Relaxed point defects in SiC (P63mc)

Each is one defect in a periodic cell, named by the atoms that it adds and removes. Nearby atoms may have rearranged, and its site needn't be the most stable one. Unless it was free, the lattice is the bulk crystal's, which may come from another functional.

One interstitial Ag atom (AgC54Si54, charge +1), loosely relaxed in r2SCAN:
109
Lattice="9.2355 0 0 4.6178 7.9982 0 0 0 15.1064" pbc="T T T"
C 3.081 1.773 0.616
C 6.163 1.774 0.613
C 9.235 1.774 0.614
C 4.624 4.442 0.614
C 7.7 4.438 0.601
C 10.775 4.442 0.615
C 6.159 7.102 0.613
C 9.239 7.102 0.613
C 12.317 7.105 0.629
Si 3.078 1.778 2.489
Si 6.169 1.784 2.486
Si 9.224 1.784 2.487
Si 7.697 4.441 2.468
Si 4.63 4.45 2.487
Si 10.764 4.45 2.488
Si 6.158 7.095 2.486
Si 9.235 7.095 2.485
Si 12.314 7.11 2.51
C 1.529 0.885 3.089
C 4.624 0.887 3.088
C 7.694 0.895 3.138
C 3.078 3.569 3.091
C 6.168 3.564 3.111
C 9.222 3.564 3.112
C 4.618 6.223 3.138
C 7.695 6.207 3.109
C 10.77 6.223 3.138
Si 1.443 0.838 4.928
Si 4.701 0.841 4.928
Si 3.076 3.674 4.932
Si 7.691 0.904 5.024
Si 6.2 3.589 4.988
Si 9.188 3.587 4.99
Si 4.62 6.225 5.023
Si 7.692 6.168 4.986
Si 10.763 6.226 5.024
C 10.672 2.745 5.577
C 4.71 2.759 5.584
C 7.679 7.874 5.581
C 6.168 0.002 5.657
C 9.207 0 5.658
C 7.69 2.684 5.658
C 6.156 5.339 5.655
C 9.223 5.338 5.657
C 12.306 5.372 5.658
Ag 3.075 1.775 6.477
Si 6.159 0.005 7.557
Si 9.22 0.004 7.558
Si 7.692 2.674 7.551
Si 6.152 5.339 7.55
Si 9.231 5.339 7.551
Si 12.308 5.355 7.559
Si 10.652 2.748 7.665
Si 4.733 2.754 7.659
Si 7.687 7.856 7.661
C 1.503 0.869 8.236
C 4.645 0.874 8.233
C 7.692 0.9 8.182
C 3.078 3.606 8.236
C 6.213 3.596 8.238
C 9.176 3.593 8.238
C 4.62 6.224 8.182
C 7.692 6.152 8.239
C 10.766 6.225 8.182
Si 1.531 0.883 10.114
Si 4.625 0.885 10.111
Si 7.696 0.89 10.079
Si 3.08 3.566 10.114
Si 6.172 3.563 10.123
Si 9.222 3.563 10.123
Si 4.619 6.22 10.079
Si 7.697 6.201 10.124
Si 10.774 6.22 10.079
C 3.081 1.775 10.709
C 6.165 1.777 10.712
C 9.232 1.777 10.713
C 4.627 4.444 10.713
C 7.699 4.439 10.747
C 10.771 4.444 10.712
C 6.16 7.098 10.713
C 9.238 7.1 10.712
C 12.316 7.106 10.694
Si 3.083 1.77 12.596
Si 6.165 1.768 12.597
Si 9.238 1.768 12.598
Si 4.624 4.439 12.598
Si 7.702 4.435 12.616
Si 10.78 4.439 12.598
Si 6.16 7.099 12.598
Si 9.243 7.1 12.597
Si 12.32 7.102 12.586
C 1.546 2.656 13.21
C 4.627 2.655 13.21
C 7.704 2.652 13.214
C 3.087 5.323 13.212
C 6.164 5.321 13.215
C 9.245 5.321 13.214
C 4.624 7.985 13.211
C 7.704 7.985 13.209
C 10.785 7.985 13.211
Si 1.543 2.66 15.095
Si 4.624 2.659 15.095
Si 7.701 2.657 15.091
Si 3.084 5.328 15.099
Si 6.162 5.325 15.091
Si 9.241 5.325 15.091
Si 4.62 7.99 15.098
Si 7.701 7.99 15.095
Si 10.782 7.989 15.098

One interstitial Na atom (C54NaSi54, charge +1), loosely relaxed in r2SCAN:
109
Lattice="9.2355 0 0 4.6178 7.9982 0 0 0 15.1064" pbc="T T T"
Si 1.544 2.661 0.001
Si 4.623 2.661 0.001
Si 7.702 2.658 -0.001
Si 3.083 5.329 0.001
Si 6.161 5.328 0
Si 9.242 5.328 -0.001
Si 4.622 7.992 0.001
Si 7.701 7.993 0
Si 10.781 7.992 0.001
C 3.081 1.775 0.632
C 6.161 1.775 0.629
C 9.238 1.775 0.629
C 4.621 4.442 0.629
C 7.7 4.441 0.621
C 10.777 4.442 0.629
C 6.16 7.107 0.629
C 9.239 7.107 0.628
C 12.317 7.108 0.635
Si 3.078 1.78 2.511
Si 6.163 1.783 2.506
Si 9.23 1.783 2.507
Si 4.624 4.45 2.506
Si 7.696 4.445 2.496
Si 10.769 4.45 2.506
Si 6.157 7.104 2.506
Si 9.236 7.104 2.506
Si 12.314 7.112 2.517
C 1.533 0.891 3.127
C 4.62 0.891 3.126
C 7.694 0.896 3.146
C 3.077 3.566 3.127
C 6.161 3.563 3.134
C 9.228 3.563 3.134
C 4.617 6.226 3.146
C 7.694 6.218 3.133
C 10.771 6.225 3.146
Si 1.48 0.863 4.984
Si 4.667 0.865 4.983
Si 7.691 0.9 5.029
Si 3.075 3.63 4.984
Si 6.173 3.575 5.011
Si 9.211 3.575 5.012
Si 4.615 6.229 5.029
Si 7.692 6.205 5.01
Si 10.768 6.229 5.029
C 4.661 2.711 5.647
C 10.72 2.708 5.649
C 7.687 7.946 5.646
C 6.165 0.005 5.66
C 9.213 0.005 5.661
C 7.689 2.683 5.667
C 6.153 5.343 5.666
C 9.225 5.343 5.666
C 12.306 5.364 5.662
Na 3.074 1.784 6.629
Si 6.158 0.007 7.554
Si 9.223 0.006 7.555
Si 7.692 2.674 7.558
Si 10.646 2.748 7.64
Si 4.739 2.751 7.639
Si 6.15 5.342 7.556
Si 9.233 5.342 7.557
Si 12.309 5.35 7.556
Si 7.689 7.859 7.638
C 1.529 0.89 8.197
C 4.621 0.891 8.196
C 7.693 0.899 8.189
C 3.076 3.57 8.197
C 6.207 3.592 8.236
C 9.181 3.591 8.235
C 4.62 6.225 8.189
C 7.693 6.164 8.235
C 10.768 6.226 8.189
Si 1.538 0.889 10.095
Si 4.62 0.89 10.094
Si 7.697 0.891 10.084
Si 3.079 3.56 10.095
Si 6.171 3.564 10.124
Si 9.223 3.563 10.124
Si 4.618 6.222 10.084
Si 7.697 6.207 10.123
Si 10.775 6.223 10.083
C 3.081 1.776 10.707
C 6.162 1.777 10.71
C 9.236 1.777 10.71
C 4.623 4.444 10.71
C 7.699 4.442 10.746
C 10.775 4.444 10.71
C 6.16 7.105 10.709
C 9.238 7.105 10.709
C 12.317 7.108 10.702
Si 3.083 1.772 12.598
Si 6.163 1.77 12.601
Si 9.24 1.77 12.602
Si 4.622 4.439 12.601
Si 7.702 4.437 12.621
Si 10.781 4.44 12.601
Si 6.16 7.104 12.601
Si 9.242 7.104 12.601
Si 12.319 7.104 12.594
C 1.546 2.657 13.217
C 4.626 2.657 13.217
C 7.704 2.654 13.222
C 3.086 5.324 13.217
C 6.163 5.324 13.221
C 9.245 5.324 13.221
C 4.625 7.988 13.218
C 7.704 7.988 13.216
C 10.784 7.988 13.217

One interstitial Na atom (C54NaSi54, charge -1), loosely relaxed in r2SCAN:
109
Lattice="9.2355 0 0 4.6178 7.9982 0 0 0 15.1064" pbc="T T T"
Si 9.241 5.318 0.001
C 3.081 1.773 0.619
C 6.162 1.772 0.618
C 9.241 1.803 0.596
C 4.623 4.438 0.619
C 7.702 4.44 0.626
C 10.778 4.439 0.631
C 6.183 7.09 0.6
C 9.239 7.101 0.628
C 12.293 7.084 0.599
Na 9.232 0.02 1.862
Si 3.089 1.791 2.508
Si 6.151 1.794 2.509
Si 4.623 4.446 2.507
Si 7.69 4.453 2.512
Si 10.776 4.457 2.518
Si 9.236 7.13 2.512
Si 9.224 1.981 2.613
Si 6.323 7.034 2.583
Si 12.143 7.044 2.6
C 4.616 0.906 3.147
C 3.074 3.576 3.141
C 6.155 3.575 3.147
C 1.557 0.928 3.164
C 7.675 0.926 3.168
C 9.235 3.665 3.188
C 4.615 6.218 3.159
C 7.76 6.199 3.194
C 10.705 6.197 3.195
Si 1.532 0.91 5.04
Si 4.611 0.904 5.03
Si 7.691 0.906 5.042
Si 3.069 3.572 5.027
Si 6.151 3.571 5.028
Si 4.609 6.233 5.039
Si 9.232 3.585 5.066
Si 7.701 6.228 5.069
Si 10.759 6.225 5.068
C 3.072 0.016 5.665
C 6.143 0.015 5.666
C 9.228 0.015 5.663
C 4.608 2.685 5.656
C 7.686 2.689 5.667
C 10.768 2.688 5.667
C 6.15 5.349 5.665
C 9.225 5.35 5.7
C 12.304 5.346 5.667
Si 4.613 2.682 7.548
Si 3.076 0.018 7.553
Si 6.149 0.016 7.554
Si 9.231 0.015 7.55
Si 7.689 2.683 7.554
Si 10.772 2.682 7.554
Si 6.152 5.346 7.553
Si 9.23 5.347 7.569
Si 12.31 5.345 7.554
C 1.537 0.902 8.179
C 4.615 0.905 8.185
C 7.693 0.901 8.177
C 3.077 3.568 8.184
C 6.153 3.568 8.184
C 9.233 3.567 8.18
C 4.615 6.233 8.181
C 7.694 6.235 8.183
C 10.771 6.233 8.181
Si 1.542 0.889 10.061
Si 4.619 0.888 10.066
Si 7.695 0.889 10.059
Si 3.079 3.553 10.067
Si 6.159 3.553 10.066
Si 9.236 3.558 10.057
Si 4.619 6.217 10.061
Si 7.702 6.218 10.059
Si 10.772 6.219 10.058
C 3.082 1.769 10.688
C 6.161 1.77 10.688
C 9.239 1.779 10.669
C 4.621 4.434 10.687
C 7.702 4.438 10.687
C 10.776 4.439 10.686
C 6.167 7.097 10.671
C 9.24 7.102 10.688
C 12.311 7.099 10.67
Si 9.244 1.771 12.54
Si 6.186 7.064 12.541
Si 12.301 7.064 12.541
Si 3.088 1.747 12.574
Si 6.163 1.747 12.574
Si 4.625 4.408 12.573
Si 7.705 4.412 12.574
Si 10.781 4.413 12.572
Si 9.243 7.077 12.576
C 4.629 7.957 13.083
C 1.549 2.627 13.191
C 4.628 2.626 13.202
C 7.707 2.625 13.194
C 3.088 5.291 13.193
C 6.168 5.29 13.195
C 9.246 5.292 13.206
C 7.707 7.958 13.196
C 10.785 7.958 13.197
Si 4.631 7.972 14.874
Si 1.554 2.659 15.088
Si 4.622 2.654 15.102
Si 7.698 2.661 15.095
Si 3.085 5.309 15.089
Si 6.164 5.313 15.095
Si 7.709 7.988 15.098
Si 10.773 7.984 15.1

One interstitial Na atom (C54NaSi54, atomic moments summing to 0.2 μB), loosely relaxed in r2SCAN:
109
Lattice="9.2355 0 0 4.6178 7.9982 0 0 0 15.1064" pbc="T T T"
Si 9.241 5.321 -0.001
C 3.081 1.771 0.621
C 6.162 1.772 0.619
C 9.241 1.806 0.598
C 4.621 4.437 0.621
C 7.702 4.44 0.629
C 10.778 4.438 0.631
C 6.183 7.089 0.599
C 9.238 7.1 0.63
C 12.292 7.084 0.599
Na 9.232 0.011 1.862
Si 3.09 1.783 2.51
Si 6.15 1.785 2.51
Si 4.621 4.436 2.51
Si 7.689 4.444 2.513
Si 10.779 4.447 2.516
Si 9.236 7.122 2.513
Si 9.229 1.97 2.606
Si 6.318 7.023 2.587
Si 12.149 7.029 2.598
C 4.616 0.895 3.146
C 3.073 3.566 3.141
C 6.156 3.564 3.145
C 1.559 0.916 3.164
C 7.673 0.914 3.166
C 9.234 3.651 3.188
C 4.615 6.205 3.161
C 7.76 6.19 3.191
C 10.705 6.188 3.192
Si 1.535 0.908 5.043
Si 4.612 0.902 5.032
Si 7.69 0.905 5.044
Si 3.071 3.57 5.029
Si 6.151 3.568 5.03
Si 4.61 6.231 5.043
Si 9.232 3.584 5.07
Si 7.702 6.227 5.071
Si 10.759 6.225 5.071
C 3.073 0.016 5.663
C 6.144 0.015 5.664
C 9.229 0.016 5.66
C 4.609 2.684 5.655
C 7.688 2.689 5.664
C 10.768 2.688 5.664
C 6.151 5.348 5.662
C 12.304 5.347 5.664
C 9.226 5.35 5.696
Si 9.231 0.009 7.547
Si 4.613 2.676 7.547
Si 3.076 0.011 7.551
Si 6.15 0.011 7.551
Si 7.689 2.678 7.552
Si 10.772 2.677 7.552
Si 6.152 5.34 7.551
Si 9.23 5.343 7.566
Si 12.31 5.34 7.552
C 1.538 0.896 8.178
C 4.615 0.896 8.183
C 7.693 0.896 8.177
C 3.077 3.561 8.182
C 6.153 3.561 8.182
C 9.233 3.562 8.18
C 4.615 6.226 8.178
C 7.694 6.227 8.182
C 10.771 6.227 8.18
Si 1.543 0.887 10.059
Si 4.619 0.886 10.066
Si 7.695 0.887 10.058
Si 3.08 3.552 10.065
Si 6.158 3.552 10.066
Si 9.237 3.555 10.057
Si 4.619 6.215 10.059
Si 7.7 6.216 10.059
Si 10.773 6.217 10.058
C 3.082 1.77 10.69
C 6.161 1.77 10.69
C 9.239 1.777 10.671
C 4.622 4.436 10.69
C 7.702 4.437 10.688
C 10.777 4.437 10.688
C 6.166 7.098 10.673
C 9.239 7.101 10.689
C 12.312 7.099 10.672
Si 9.243 1.787 12.542
Si 6.187 7.08 12.543
Si 12.299 7.08 12.543
Si 3.089 1.763 12.575
Si 6.162 1.763 12.576
Si 4.625 4.424 12.575
Si 7.705 4.428 12.575
Si 10.78 4.428 12.574
Si 9.243 7.093 12.576
C 4.628 7.976 13.086
C 1.549 2.646 13.193
C 4.628 2.645 13.204
C 7.706 2.645 13.196
C 3.088 5.31 13.193
C 6.167 5.31 13.196
C 9.245 5.311 13.207
C 7.707 7.977 13.197
C 10.785 7.978 13.198
Si 4.628 7.979 14.876
Si 1.553 2.662 15.088
Si 4.622 2.656 15.101
Si 7.697 2.665 15.094
Si 3.084 5.311 15.089
Si 6.164 5.313 15.093
Si 7.71 7.989 15.095
Si 10.771 7.987 15.097
